Relaxed surfaces of YFeO3 (Pnma)

Miller indices refer to the conventional cell with roughly a = 5.6 Å, b = 7.6 Å, c = 5.3 Å. A slab's termination, or an adsorbate's site, needn't be the most stable one. Unless it was free, the lattice is the bulk crystal's, which may come from another functional.

A (121) slab with H added as an adsorbate (12 Fe, 1 H, 36 O and 12 Y atoms, net moment 1 μB), relaxed in r2SCAN+U with the first 20 atoms held:
61
Lattice="7.7018 0 0 -0.4469 10.8304 0 0 0 23.034" pbc="T T F"
O 7.052 9.117 6.526
O 3.749 1.805 6.616
O 7.546 3.511 6.711
O 3.95 7.152 6.725
O 1.976 5.165 7.024
Y 1.942 2.876 7.353
Y 5.644 2.799 7.475
Fe -0.249 10.564 7.53
Fe 4.007 0.178 7.572
Fe 0.138 5.198 7.618
O 1.787 10.224 7.574
O 6.019 0.572 7.656
Fe 3.768 5.525 7.68
Y 5.817 7.866 7.72
Y 2.157 8.04 7.725
O 5.794 5.337 7.974
O 0.228 7.052 8.403
O 3.623 3.728 8.597
O 4.167 9.187 8.577
O 0.823 1.467 8.659
O 3.191 6.554 9.203
O 0.519 4.335 9.315
O 7.192 9.7 9.275
O 3.799 0.906 9.36
O 6.007 2.661 9.666
Y 5.865 0.135 9.997
Y 1.878 0.076 10.153
Fe 0.004 8.049 10.213
Fe 0.216 2.632 10.255
Fe 4.084 2.643 10.264
O 5.804 7.412 10.259
Fe 3.851 8.061 10.269
O 1.904 8.691 10.257
Y 6.252 5.195 10.382
Y 2.232 5.108 10.589
O 2.144 2.641 10.86
O 7.615 0.957 11.239
O 4.326 4.393 11.167
O 0.524 6.442 11.265
O 4.483 9.5 11.393
O 4.573 1.609 11.871
O 7.327 3.831 11.879
O 3.534 6.943 11.982
O -0.212 9.072 12.067
O 1.902 10.712 12.622
Y 5.621 8.089 12.738
Y 1.836 8.237 12.733
Fe 0.316 0.092 12.941
O 2.124 4.721 12.889
O 5.926 5.903 12.926
Y 2.531 2.494 13.046
Fe 4.144 5.131 12.951
Fe 0.248 5.548 12.993
Fe 3.904 10.659 12.97
Y 6.212 2.393 13.159
O 6.203 0.053 13.572
O 0.625 1.793 13.82
O 4.42 3.497 13.908
O 0.601 7.045 13.976
O 3.755 8.76 14.057
H 3.757 8.919 15.002

A (121) slab with H added as an adsorbate (12 Fe, 1 H, 36 O and 12 Y atoms, net moment 1 μB), relaxed in r2SCAN+U with the first 20 atoms held:
61
Lattice="7.7018 0 0 -0.4469 10.8304 0 0 0 23.034" pbc="T T F"
O 7.052 9.117 6.526
O 3.749 1.805 6.616
O 7.546 3.511 6.711
O 3.95 7.152 6.725
O 1.976 5.165 7.024
Y 1.942 2.876 7.353
Y 5.644 2.799 7.475
Fe -0.249 10.564 7.53
Fe 4.007 0.178 7.572
Fe 0.138 5.198 7.618
O 1.787 10.224 7.574
O 6.019 0.572 7.656
Fe 3.768 5.525 7.68
Y 5.817 7.866 7.72
Y 2.157 8.04 7.725
O 5.794 5.337 7.974
O 0.228 7.052 8.403
O 3.623 3.728 8.597
O 4.167 9.187 8.577
O 0.823 1.467 8.659
O 3.188 6.564 9.201
O 0.519 4.333 9.308
O 7.212 9.713 9.292
O 3.795 0.902 9.36
O 5.992 2.648 9.675
Y 5.92 0.174 9.964
Y 1.856 0.092 10.198
Fe 4.066 2.64 10.225
Fe 0.222 2.634 10.257
O 5.779 7.414 10.255
Fe -0.005 8.066 10.291
Fe 3.845 8.079 10.261
O 1.917 8.711 10.317
Y 6.27 5.209 10.373
Y 2.232 5.118 10.586
O 2.154 2.647 10.845
O 4.349 4.355 11.175
O 7.599 1.014 11.277
O 0.501 6.401 11.261
O 4.509 9.564 11.364
O 4.493 1.531 11.897
O 7.363 3.821 11.876
O 3.533 6.907 11.961
O -0.24 8.957 12.088
O 2.335 0.01 12.675
Y 5.539 8.032 12.779
Y 1.874 8.218 12.821
O 2.143 4.691 12.87
Fe 4.135 5.109 12.946
Fe 3.943 10.575 12.918
Y 2.559 2.475 13.009
Fe 0.258 5.516 13.001
O 5.917 5.856 12.971
Fe -0.147 10.814 13.038
Y 6.161 2.394 13.068
O 6.141 0.208 13.615
O 3.754 8.93 13.823
O 4.384 3.43 13.879
O 0.689 6.937 14.032
O 0.6 2.009 14.12
H 0.556 1.767 15.05

A (121) slab with H added as an adsorbate (12 Fe, 1 H, 36 O and 12 Y atoms, net moment 1 μB), relaxed in r2SCAN+U with the first 20 atoms held:
61
Lattice="7.7018 0 0 -0.4469 10.8304 0 0 0 23.034" pbc="T T F"
O 7.052 9.117 6.526
O 3.749 1.805 6.616
O 7.546 3.511 6.711
O 3.95 7.152 6.725
O 1.976 5.165 7.024
Y 1.942 2.876 7.353
Y 5.644 2.799 7.475
Fe -0.249 10.564 7.53
Fe 4.007 0.178 7.572
Fe 0.138 5.198 7.618
O 1.787 10.224 7.574
O 6.019 0.572 7.656
Fe 3.768 5.525 7.68
Y 5.817 7.866 7.72
Y 2.157 8.04 7.725
O 5.794 5.337 7.974
O 0.228 7.052 8.403
O 3.623 3.728 8.597
O 4.167 9.187 8.577
O 0.823 1.467 8.659
O 3.185 6.556 9.196
O 0.526 4.351 9.325
O 7.204 9.694 9.276
O 3.816 0.913 9.372
O 6.001 2.623 9.682
Y 5.92 0.162 9.922
Y 1.892 0.081 10.138
Fe 0.226 2.657 10.243
Fe 4.075 2.664 10.272
O 5.795 7.422 10.28
Fe 0.005 8.037 10.253
Fe 3.832 8.072 10.258
O 1.89 8.706 10.253
Y 6.231 5.199 10.429
Y 2.266 5.13 10.643
O 2.139 2.639 10.852
O 7.606 0.968 11.241
O 4.339 4.344 11.197
O 0.514 6.434 11.297
O 4.493 9.588 11.329
O 7.352 3.81 11.871
O 3.497 6.986 11.902
O 4.478 1.608 12.021
O -0.245 9.047 12.144
O 1.886 10.774 12.554
Y 5.514 8.05 12.777
Y 1.871 8.251 12.812
Fe 0.298 0.04 12.902
Fe 3.925 10.596 12.863
Y 2.452 2.466 13.03
O 2.118 4.671 12.958
Fe 0.248 5.569 13.04
O 5.938 5.876 13.006
Y 6.267 2.377 13.127
Fe 4.071 5.226 13.06
O 6.173 0.116 13.51
O 0.592 1.749 13.831
O 3.745 8.965 13.812
O 0.709 6.992 14.058
O 4.415 3.304 14.226
H 4.391 3.546 15.156

A (121) slab with H added as an adsorbate (12 Fe, 1 H, 36 O and 12 Y atoms, net moment 1 μB), relaxed in r2SCAN+U with the first 20 atoms held:
61
Lattice="7.7018 0 0 -0.4469 10.8304 0 0 0 23.034" pbc="T T F"
O 7.052 9.117 6.526
O 3.749 1.805 6.616
O 7.546 3.511 6.711
O 3.95 7.152 6.725
O 1.976 5.165 7.024
Y 1.942 2.876 7.353
Y 5.644 2.799 7.475
Fe -0.249 10.564 7.53
Fe 4.007 0.178 7.572
Fe 0.138 5.198 7.618
O 1.787 10.224 7.574
O 6.019 0.572 7.656
Fe 3.768 5.525 7.68
Y 5.817 7.866 7.72
Y 2.157 8.04 7.725
O 5.794 5.337 7.974
O 0.228 7.052 8.403
O 3.623 3.728 8.597
O 4.167 9.187 8.577
O 0.823 1.467 8.659
O 3.174 6.553 9.195
O 0.522 4.35 9.336
O 7.202 9.695 9.283
O 3.809 0.925 9.352
O 6.008 2.631 9.677
Y 5.91 0.175 9.937
Y 1.893 0.087 10.135
Fe 3.845 8.057 10.241
Fe 0.231 2.647 10.268
Fe 4.072 2.665 10.261
O 5.786 7.423 10.253
Fe -0.003 8.032 10.252
O 1.889 8.708 10.278
Y 6.276 5.223 10.401
Y 2.23 5.161 10.681
O 2.148 2.651 10.869
O 7.625 0.947 11.232
O 4.37 4.369 11.192
O 0.503 6.47 11.3
O 4.482 9.567 11.322
O 4.519 1.538 11.924
O 7.326 3.808 11.886
O 3.5 6.95 11.901
O -0.25 9.017 12.217
O 1.893 10.741 12.53
Y 1.879 8.255 12.726
Y 5.472 8.059 12.783
Fe 3.919 10.586 12.847
Fe 0.299 0.051 12.922
O 2.239 4.665 12.941
Fe 4.179 5.031 13.023
Y 2.524 2.456 13.07
Fe 0.212 5.376 13.07
O 5.844 5.937 13.065
Y 6.218 2.354 13.172
O 6.152 0.09 13.521
O 0.617 1.73 13.839
O 3.684 8.955 13.801
O 4.448 3.389 13.968
O 0.752 6.972 14.202
H 1.071 6.782 15.087

A (121) slab with H added as an adsorbate (12 Fe, 1 H, 36 O and 12 Y atoms, net moment 1 μB), relaxed in r2SCAN+U with the first 20 atoms held:
61
Lattice="7.7018 0 0 -0.4469 10.8304 0 0 0 23.034" pbc="T T F"
O 7.052 9.117 6.526
O 3.749 1.805 6.616
O 7.546 3.511 6.711
O 3.95 7.152 6.725
O 1.976 5.165 7.024
Y 1.942 2.876 7.353
Y 5.644 2.799 7.475
Fe -0.249 10.564 7.53
Fe 4.007 0.178 7.572
Fe 0.138 5.198 7.618
O 1.787 10.224 7.574
O 6.019 0.572 7.656
Fe 3.768 5.525 7.68
Y 5.817 7.866 7.72
Y 2.157 8.04 7.725
O 5.794 5.337 7.974
O 0.228 7.052 8.403
O 3.623 3.728 8.597
O 4.167 9.187 8.577
O 0.823 1.467 8.659
O 3.182 6.558 9.192
O 3.81 0.925 9.348
O 0.53 4.363 9.347
O 7.197 9.689 9.286
O 6.012 2.643 9.671
Y 5.909 0.186 9.939
Y 1.896 0.096 10.138
Fe 3.85 8.061 10.238
Fe 0.235 2.655 10.27
Fe 4.071 2.659 10.277
O 5.801 7.407 10.262
Fe -0.013 8.042 10.255
O 1.883 8.7 10.283
Y 6.21 5.177 10.37
Y 2.307 5.136 10.683
O 2.144 2.647 10.872
O 7.633 0.942 11.22
O 4.346 4.358 11.182
O 4.483 9.569 11.319
O 0.528 6.454 11.355
O 4.529 1.528 11.905
O 7.281 3.817 11.89
O 3.524 6.971 11.898
O -0.251 9.004 12.222
O 1.889 10.748 12.535
Y 1.899 8.283 12.717
Y 5.46 8.054 12.779
Fe 3.915 10.598 12.845
Fe 0.283 0.066 12.918
O 2.03 4.657 12.96
Fe 0.223 5.433 12.954
Y 2.494 2.465 13.093
O 6.012 5.932 13.092
Y 6.153 2.372 13.21
Fe 4.236 5.041 13.166
O 6.144 0.088 13.515
O 0.577 1.732 13.841
O 3.69 8.96 13.803
O 4.356 3.279 14.051
O 0.813 6.932 14.189
H 1.305 6.607 14.95

A (121) slab with H added as an adsorbate (12 Fe, 1 H, 36 O and 12 Y atoms, net moment 1 μB), relaxed in r2SCAN+U with the first 20 atoms held:
61
Lattice="7.7018 0 0 -0.4469 10.8304 0 0 0 23.034" pbc="T T F"
O 7.052 9.117 6.526
O 3.749 1.805 6.616
O 7.546 3.511 6.711
O 3.95 7.152 6.725
O 1.976 5.165 7.024
Y 1.942 2.876 7.353
Y 5.644 2.799 7.475
Fe -0.249 10.564 7.53
Fe 4.007 0.178 7.572
Fe 0.138 5.198 7.618
O 1.787 10.224 7.574
O 6.019 0.572 7.656
Fe 3.768 5.525 7.68
Y 5.817 7.866 7.72
Y 2.157 8.04 7.725
O 5.794 5.337 7.974
O 0.228 7.052 8.403
O 3.623 3.728 8.597
O 4.167 9.187 8.577
O 0.823 1.467 8.659
O 3.188 6.561 9.199
O 0.526 4.345 9.322
O 7.2 9.695 9.292
O 3.8 0.916 9.355
O 6.005 2.683 9.663
Y 5.912 0.188 9.973
Y 1.866 0.093 10.2
O 5.785 7.395 10.238
Fe 3.863 8.066 10.248
Fe 0.228 2.62 10.251
Fe 4.079 2.633 10.273
Y 6.246 5.187 10.319
Fe -0.039 8.077 10.303
O 1.897 8.689 10.325
Y 2.256 5.119 10.599
O 2.155 2.67 10.864
O 7.613 0.981 11.225
O 4.349 4.389 11.171
O 0.502 6.415 11.317
O 4.511 9.542 11.348
O 4.583 1.539 11.867
O 7.316 3.847 11.888
O 3.537 6.918 11.96
O -0.262 8.96 12.16
O 1.977 10.79 12.514
Y 1.9 8.307 12.73
Y 5.474 8.077 12.824
O 2.116 4.709 12.907
Fe 0.216 5.413 12.919
Fe 3.929 10.598 12.875
Fe 4.181 5.069 12.971
Fe 0.32 0.027 13.078
Y 2.497 2.446 13.064
O 5.947 5.904 13.066
Y 6.265 2.298 13.182
O 6.075 0.099 13.636
O 3.678 8.924 13.822
O 0.636 1.833 13.904
O 4.423 3.441 13.89
O 0.727 6.936 14.138
H 0.974 6.712 15.038

A (121) slab with H added as an adsorbate (12 Fe, 1 H, 36 O and 12 Y atoms, net moment 1 μB), relaxed in r2SCAN+U with the first 20 atoms held:
61
Lattice="7.7018 0 0 -0.4469 10.8304 0 0 0 23.034" pbc="T T F"
O 7.052 9.117 6.526
O 3.749 1.805 6.616
O 7.546 3.511 6.711
O 3.95 7.152 6.725
O 1.976 5.165 7.024
Y 1.942 2.876 7.353
Y 5.644 2.799 7.475
Fe -0.249 10.564 7.53
Fe 4.007 0.178 7.572
Fe 0.138 5.198 7.618
O 1.787 10.224 7.574
O 6.019 0.572 7.656
Fe 3.768 5.525 7.68
Y 5.817 7.866 7.72
Y 2.157 8.04 7.725
O 5.794 5.337 7.974
O 0.228 7.052 8.403
O 3.623 3.728 8.597
O 4.167 9.187 8.577
O 0.823 1.467 8.659
O 3.149 6.507 9.209
O 0.512 4.332 9.328
O 7.186 9.669 9.278
O 3.801 0.911 9.359
O 5.997 2.636 9.678
Y 5.886 0.117 9.93
Y 1.888 0.056 10.144
Fe 0.22 2.603 10.25
Fe -0.009 8.007 10.236
Fe 4.07 2.618 10.268
Y 6.233 5.163 10.343
Fe 3.842 8.017 10.266
O 1.812 8.694 10.342
O 5.867 7.347 10.353
Y 2.257 5.084 10.615
O 2.14 2.637 10.859
O 7.616 0.911 11.225
O 4.349 4.334 11.212
O 0.544 6.407 11.356
O 4.508 9.549 11.356
O 4.515 1.543 11.933
O 7.313 3.797 11.87
O 3.524 6.779 12.107
O -0.254 8.996 12.335
O 1.898 10.761 12.541
Y 5.472 8 12.746
Y 1.913 8.266 12.698
Fe 0.269 0.048 12.942
O 2.064 4.618 12.937
Fe 0.237 5.39 12.941
Fe 3.934 10.577 12.864
Fe 4.154 5.076 12.999
Y 2.498 2.418 13.061
O 5.983 5.826 13.092
Y 6.177 2.384 13.194
O 6.131 0.155 13.563
O 0.585 1.746 13.835
O 3.707 8.936 13.8
O 4.372 3.441 13.954
O 0.792 6.885 14.156
H 1.227 6.605 14.964

A (121) slab with H added as an adsorbate (12 Fe, 1 H, 36 O and 12 Y atoms, net moment 1 μB), relaxed in r2SCAN+U with the first 20 atoms held:
61
Lattice="7.7018 0 0 -0.4469 10.8304 0 0 0 23.034" pbc="T T F"
O 7.052 9.117 6.526
O 3.749 1.805 6.616
O 7.546 3.511 6.711
O 3.95 7.152 6.725
O 1.976 5.165 7.024
Y 1.942 2.876 7.353
Y 5.644 2.799 7.475
Fe -0.249 10.564 7.53
Fe 4.007 0.178 7.572
Fe 0.138 5.198 7.618
O 1.787 10.224 7.574
O 6.019 0.572 7.656
Fe 3.768 5.525 7.68
Y 5.817 7.866 7.72
Y 2.157 8.04 7.725
O 5.794 5.337 7.974
O 0.228 7.052 8.403
O 3.623 3.728 8.597
O 4.167 9.187 8.577
O 0.823 1.467 8.659
O 3.177 6.556 9.202
O 0.523 4.345 9.32
O 7.204 9.691 9.281
O 3.807 0.924 9.358
O 5.994 2.624 9.669
Y 5.913 0.175 9.932
Y 1.892 0.084 10.138
Fe 3.851 8.059 10.247
Fe 0.22 2.645 10.268
Fe 4.071 2.667 10.264
O 5.785 7.426 10.267
Fe -0.002 8.036 10.262
O 1.901 8.704 10.288
Y 6.289 5.216 10.404
Y 2.212 5.153 10.655
O 2.148 2.673 10.87
O 7.632 0.937 11.222
O 4.351 4.389 11.197
O 0.497 6.457 11.294
O 4.486 9.572 11.326
O 7.3 3.774 11.835
O 4.513 1.564 11.94
O 3.524 6.943 11.945
O -0.243 9.031 12.205
O 1.896 10.757 12.538
Y 1.883 8.269 12.747
Y 5.49 8.08 12.792
Fe 3.92 10.608 12.847
Fe 0.298 0.073 12.919
O 2.154 4.722 12.949
Fe 4.16 5.09 13
Y 2.506 2.491 13.063
Fe 0.211 5.443 13.119
O 5.901 5.93 13.086
Y 6.215 2.405 13.176
O 6.155 0.114 13.516
O 0.61 1.755 13.834
O 3.699 8.972 13.802
O 4.414 3.454 13.947
O 0.732 7.099 14.256
H 0.944 6.954 15.18

A (121) slab (12 Fe, 36 O and 12 Y atoms), relaxed in r2SCAN+U with the first 20 atoms held:
60
Lattice="7.7018 0 0 -0.4469 10.8304 0 0 0 23.034" pbc="T T F"
O 7.052 9.117 6.526
O 3.749 1.805 6.616
O 7.546 3.511 6.711
O 3.95 7.152 6.725
O 1.976 5.165 7.024
Y 1.942 2.876 7.353
Y 5.644 2.799 7.475
Fe -0.249 10.564 7.53
Fe 4.007 0.178 7.572
Fe 0.138 5.198 7.618
O 1.787 10.224 7.574
O 6.019 0.572 7.656
Fe 3.768 5.525 7.68
Y 5.817 7.866 7.72
Y 2.157 8.04 7.725
O 5.794 5.337 7.974
O 0.228 7.052 8.403
O 3.623 3.728 8.597
O 4.167 9.187 8.577
O 0.823 1.467 8.659
O 3.191 6.557 9.202
O 0.513 4.335 9.316
O 7.206 9.696 9.277
O 3.808 0.914 9.36
O 5.995 2.635 9.678
Y 5.911 0.164 9.938
Y 1.888 0.077 10.15
Fe 0.219 2.644 10.267
Fe 4.07 2.644 10.267
O 5.79 7.425 10.254
Fe -0.004 8.058 10.267
Fe 3.847 8.059 10.27
O 1.903 8.694 10.283
Y 6.251 5.211 10.387
Y 2.226 5.123 10.6
O 2.144 2.654 10.857
O 7.626 0.954 11.22
O 4.331 4.374 11.175
O 0.487 6.424 11.262
O 4.504 9.559 11.338
O 4.518 1.559 11.936
O 7.318 3.823 11.877
O 3.527 6.932 11.963
O -0.236 9.067 12.137
O 1.9 10.783 12.561
Y 5.538 8.079 12.817
Y 1.874 8.251 12.819
Fe 0.3 0.09 12.918
O 2.12 4.716 12.881
Fe 3.924 10.593 12.858
Fe 4.132 5.109 12.964
Fe 0.238 5.554 13.007
O 5.906 5.893 12.961
Y 2.496 2.487 13.059
Y 6.198 2.412 13.181
O 6.163 0.123 13.513
O 0.594 1.777 13.825
O 3.741 8.967 13.814
O 4.391 3.48 13.918
O 0.638 6.999 14.013
